Relaxed structures: Pnma La2TiO5(100) on R-3m Ba2NF(10-14)

2 cells of La2TiO5(100) on 3 of Ba2NF(10-14), with [010] along [20-2-1]; the film is strained by +4.9% and +2.2% in the plane and −3.6% along its normal. The learned potential PET-MAD placed the film on the substrate, for up to three pairs of terminations. DFT then relaxed up to 6 Å on each side of the interface, with the rest of the substrate held and the rest of the film rigid, and the same atoms of each slab alone.

The interface (48 Ba, 24 F, 32 La, 24 N, 80 O and 16 Ti atoms), relaxed in r2SCAN+rVV10:
224
Lattice="0 8.0153 0 -11.9303 0 0 0 0 56" pbc="T T F"
Ba -11.925 0.511 6.81
Ba -7.949 0.511 6.81
Ba -3.972 0.511 6.81
Ba -7.96 4.147 7.036
Ba -3.983 4.147 7.036
Ba -0.006 4.147 7.036
F -9.929 6.34 6.998
F -5.952 6.34 6.998
F -1.975 6.34 6.998
N -9.937 2.205 7.158
N -5.961 2.205 7.158
N -1.984 2.205 7.158
F -11.925 0.23 9.605
F -7.948 0.23 9.605
F -3.972 0.23 9.605
Ba -9.947 2.364 9.7
Ba -5.97 2.364 9.7
Ba -1.993 2.364 9.7
N -7.954 4.272 9.72
N -3.977 4.272 9.72
N 0 4.272 9.72
Ba -9.944 6.12 9.824
Ba -5.967 6.12 9.824
Ba -1.99 6.12 9.824
Ba -7.953 4.276 12.523
Ba -3.977 4.276 12.523
Ba 0 4.276 12.523
F -9.942 2.158 12.604
F -5.965 2.158 12.604
F -1.988 2.158 12.604
N -9.942 6.165 12.604
N -5.965 6.165 12.604
N -1.988 6.165 12.604
Ba -7.953 0.039 12.684
Ba -3.977 0.039 12.684
Ba 0 0.039 12.684
Ba -9.942 6.249 15.346
Ba -5.965 6.249 15.346
Ba -1.988 6.249 15.346
N -7.953 0.123 15.427
N -3.977 0.123 15.427
N 0 0.123 15.427
F -7.953 4.131 15.427
F -3.977 4.131 15.427
F 0 4.131 15.427
Ba -9.942 2.012 15.507
Ba -5.965 2.012 15.507
Ba -1.988 2.012 15.507
Ba -7.953 0.207 18.169
Ba -3.977 0.207 18.169
Ba 0 0.207 18.169
N -9.942 2.096 18.249
N -5.965 2.096 18.249
N -1.988 2.096 18.249
F -9.942 6.104 18.249
F -5.965 6.104 18.249
F -1.988 6.104 18.249
Ba -7.953 3.985 18.33
Ba -3.977 3.985 18.33
Ba 0 3.985 18.33
Ba -9.942 2.18 20.992
Ba -5.965 2.18 20.992
Ba -1.988 2.18 20.992
F -7.953 0.061 21.072
F -3.977 0.061 21.072
F 0 0.061 21.072
N -7.953 4.069 21.072
N -3.977 4.069 21.072
N 0 4.069 21.072
Ba -9.942 5.958 21.152
Ba -5.965 5.958 21.152
Ba -1.988 5.958 21.152
F -1.825 1.875 23.672
Ba -11.925 4.03 23.748
Ba -7.956 4.18 23.816
Ba -4.024 4.216 23.775
N -1.83 5.869 23.835
N -6.091 6.062 23.814
N -9.873 6.109 23.901
Ba -3.961 8.003 23.921
F -9.921 1.965 23.987
Ba -7.931 7.882 23.97
Ba -0.102 7.819 24.148
F -6 2.05 24.244
F -3.448 3.182 26.094
N -3.611 7.52 26.253
Ba -2.035 5.631 26.517
Ba -9.97 1.813 26.821
Ba -9.809 6.113 26.791
Ba -5.925 2.103 26.96
F -11.753 3.978 27.142
Ba -5.702 6.348 27.083
N -11.898 7.901 27.242
F -7.908 3.93 27.308
N -7.972 0.131 27.435
Ba -2.477 1.243 27.484
O -4.863 4.095 28.442
O -4.931 0.386 28.601
O -9.935 2.335 29.262
O -9.937 5.663 29.296
La -11.804 4.011 29.627
La -11.921 7.962 29.555
La -8.092 0.046 29.784
La -8.227 4.011 29.897
Ti -4.35 4.145 30.117
Ti -4.372 0.166 30.224
O -2.425 0.048 30.33
O -2.427 4.025 30.398
O -4.3 6.032 30.623
O -4.262 2.021 30.769
O -0.073 2.017 30.86
O -0.076 5.984 30.906
O -6.012 0.013 31.141
O -6.004 4.015 31.056
O -10.119 0.001 31.167
O -8.241 2.027 31.289
O -8.23 6.006 31.283
O -10.169 4.005 31.458
Ti -10.158 2.003 31.573
Ti -10.132 6.019 31.584
La -2.163 2.045 32.037
La -2.197 6.033 32.002
La -6.1 2.028 32.526
La -6.112 6.015 32.501
O -10.575 1.966 33.302
O -10.524 6.082 33.318
O -1.586 0.011 33.38
O -1.561 4.038 33.397
O -3.982 6.021 33.628
O -3.974 2.026 33.673
O -6.796 0.006 33.784
O -6.796 4.013 33.784
La -11.336 0.031 34.58
La -11.336 4.039 34.58
La -3.399 0.013 35.021
La -3.399 4.02 35.021
Ti -7.201 3.935 35.506
Ti -7.201 7.942 35.506
O -9.06 0.009 35.9
O -11.488 2.046 35.944
O -9.06 4.017 35.9
O -11.488 6.054 35.944
O -7.23 2.052 35.971
O -7.23 6.059 35.971
O -5.525 0.039 36.409
O -1.264 0.051 36.382
O -5.525 4.047 36.409
O -1.264 4.059 36.382
O -3.096 2.016 36.456
O -3.096 6.024 36.456
Ti -1.235 1.933 36.846
Ti -1.235 5.94 36.846
La -9.366 2.018 37.331
La -9.366 6.026 37.331
La -5.371 2.029 37.772
La -5.371 6.037 37.772
O -0.829 2.01 38.568
O -0.829 6.017 38.568
O -9.931 0.008 38.743
O -9.931 4.016 38.743
O -7.494 2.018 38.905
O -7.494 6.025 38.905
O -4.674 0.018 39.086
O -4.674 4.025 39.086
La -0.129 0 39.879
La -0.129 4.008 39.879
La -8.062 0.018 40.317
La -8.062 4.026 40.317
Ti -4.263 0.077 40.806
Ti -4.263 4.085 40.806
O -2.401 0.021 41.195
O -11.901 1.989 41.24
O -2.401 4.029 41.195
O -11.901 5.997 41.24
O -4.231 1.988 41.272
O -4.231 5.996 41.272
O -10.195 3.986 41.678
O -5.937 3.998 41.712
O -10.195 7.994 41.678
O -5.937 8.005 41.712
O -8.365 2.02 41.753
O -8.365 6.028 41.753
Ti -10.225 2.101 42.144
Ti -10.225 6.108 42.144
La -2.099 2.021 42.629
La -2.099 6.029 42.629
La -6.095 2.007 43.069
La -6.095 6.015 43.069
O -10.631 2.03 43.867
O -10.631 6.037 43.867
O -1.53 0.014 44.043
O -1.53 4.021 44.043
O -3.988 2.02 44.205
O -3.988 6.027 44.205
O -6.965 0.003 44.362
O -6.965 4.01 44.362
La -11.388 0.023 45.225
La -11.388 4.031 45.225
La -3.305 0.018 45.701
La -3.305 4.026 45.701
Ti -7.263 3.951 46.08
Ti -7.263 7.959 46.08
O -7.255 2.039 46.41
O -7.255 6.047 46.41
O -11.364 2.024 46.575
O -11.364 6.031 46.575
O -9.036 0.019 46.797
O -9.036 4.027 46.797
O -1.257 0.022 46.884
O -1.257 4.03 46.884
O -5.607 0.017 47.065
O -3.182 2.022 47.147
O -5.607 4.024 47.065
O -3.182 6.03 47.147
Ti -1.177 2.019 47.515
Ti -1.177 6.027 47.515
La -9.324 2.018 48.002
La -9.324 6.026 48.002
La -5.525 2.016 48.229
La -5.525 6.024 48.229
O -0.749 2.017 49.107
O -0.749 6.025 49.107
O -7.465 2.026 49.18
O -7.465 6.034 49.18

The strained slab of Pnma La2TiO5(100) alone (32 La, 80 O and 16 Ti atoms), relaxed in r2SCAN+rVV10:
128
Lattice="0 8.0153 0 -11.9303 0 0 0 0 33.6" pbc="T T F"
O -5.578 3.998 6.58
O -5.61 8.004 6.609
O -9.767 2.477 6.959
O -9.766 5.522 6.954
La -11.438 4.001 7.209
La -0.142 8.006 7.516
La -7.958 3.997 7.581
La -7.879 8.003 7.717
Ti -4.56 3.999 7.981
Ti -4.555 8.003 7.972
O -2.358 8 8.163
O -2.613 3.995 8.33
O -4.38 1.921 8.523
O -4.381 6.06 8.522
O -0.014 2 8.579
O -0.014 5.996 8.58
O -10.112 8.006 8.807
O -8.177 1.936 9.047
O -8.178 6.056 9.048
O -6.011 3.991 9.134
O -6.049 7.998 9.121
O -10.099 4.001 9.224
Ti -10.084 2.017 9.337
Ti -10.085 5.985 9.339
La -2.237 2.049 9.768
La -2.237 5.944 9.768
La -6.077 1.99 10.431
La -6.078 5.987 10.432
O -10.491 1.923 11.056
O -10.492 6.091 11.057
O -1.53 3.998 11.242
O -1.548 8.006 11.216
O -3.952 2.007 11.497
O -3.952 5.988 11.496
O -6.796 3.989 11.626
O -6.796 7.996 11.626
La -11.335 0.006 12.422
La -11.335 4.014 12.422
La -3.399 3.996 12.863
La -3.399 8.004 12.863
Ti -7.2 3.91 13.348
Ti -7.2 7.918 13.348
O -9.06 3.993 13.742
O -9.06 8 13.742
O -11.488 2.022 13.786
O -7.23 2.027 13.812
O -11.488 6.029 13.786
O -7.23 6.035 13.812
O -1.263 0.027 14.223
O -1.263 4.035 14.223
O -5.524 0.015 14.251
O -3.095 1.992 14.298
O -5.524 4.022 14.251
O -3.095 5.999 14.298
Ti -1.235 1.908 14.688
Ti -1.235 5.916 14.688
La -9.365 1.994 15.173
La -9.365 6.001 15.173
La -5.371 2.005 15.614
La -5.371 6.012 15.614
O -0.828 1.985 16.41
O -0.828 5.993 16.41
O -9.931 3.991 16.585
O -9.931 7.999 16.585
O -7.494 1.993 16.747
O -7.494 6.001 16.747
O -4.674 4.001 16.928
O -4.674 8.008 16.928
La -0.128 3.983 17.721
La -0.128 7.991 17.721
La -8.062 4.001 18.159
La -8.062 8.009 18.159
Ti -4.262 0.052 18.648
Ti -4.262 4.06 18.648
O -2.401 4.004 19.037
O -2.401 8.012 19.037
O -11.901 1.964 19.082
O -4.231 1.964 19.114
O -11.901 5.972 19.082
O -4.231 5.971 19.114
O -10.194 3.961 19.52
O -10.194 7.969 19.52
O -8.364 1.996 19.595
O -5.937 3.973 19.554
O -8.364 6.003 19.595
O -5.937 7.981 19.554
Ti -10.225 2.076 19.986
Ti -10.225 6.084 19.986
La -2.099 1.996 20.471
La -2.099 6.004 20.471
La -6.095 1.982 20.911
La -6.095 5.99 20.911
O -10.63 2.005 21.709
O -10.63 6.013 21.709
O -1.53 3.997 21.885
O -1.53 8.005 21.885
O -3.988 1.995 22.047
O -3.988 6.003 22.047
O -6.965 3.986 22.204
O -6.965 7.993 22.204
La -11.387 4.006 23.067
La -11.387 8.014 23.067
La -3.304 4.001 23.543
La -3.304 8.008 23.543
Ti -7.262 3.927 23.922
Ti -7.262 7.934 23.922
O -7.255 2.015 24.251
O -7.255 6.023 24.251
O -11.364 1.999 24.417
O -11.364 6.007 24.417
O -9.036 4.002 24.639
O -9.036 8.01 24.639
O -1.256 4.005 24.726
O -1.256 8.013 24.726
O -5.607 4 24.907
O -5.607 8.008 24.907
O -3.181 1.997 24.989
O -3.181 6.005 24.989
Ti -1.176 1.995 25.357
Ti -1.176 6.002 25.357
La -9.324 1.994 25.844
La -9.324 6.001 25.844
La -5.524 1.992 26.071
La -5.524 5.999 26.071
O -0.749 1.993 26.949
O -0.749 6 26.949
O -7.464 2.002 27.022
O -7.464 6.009 27.022
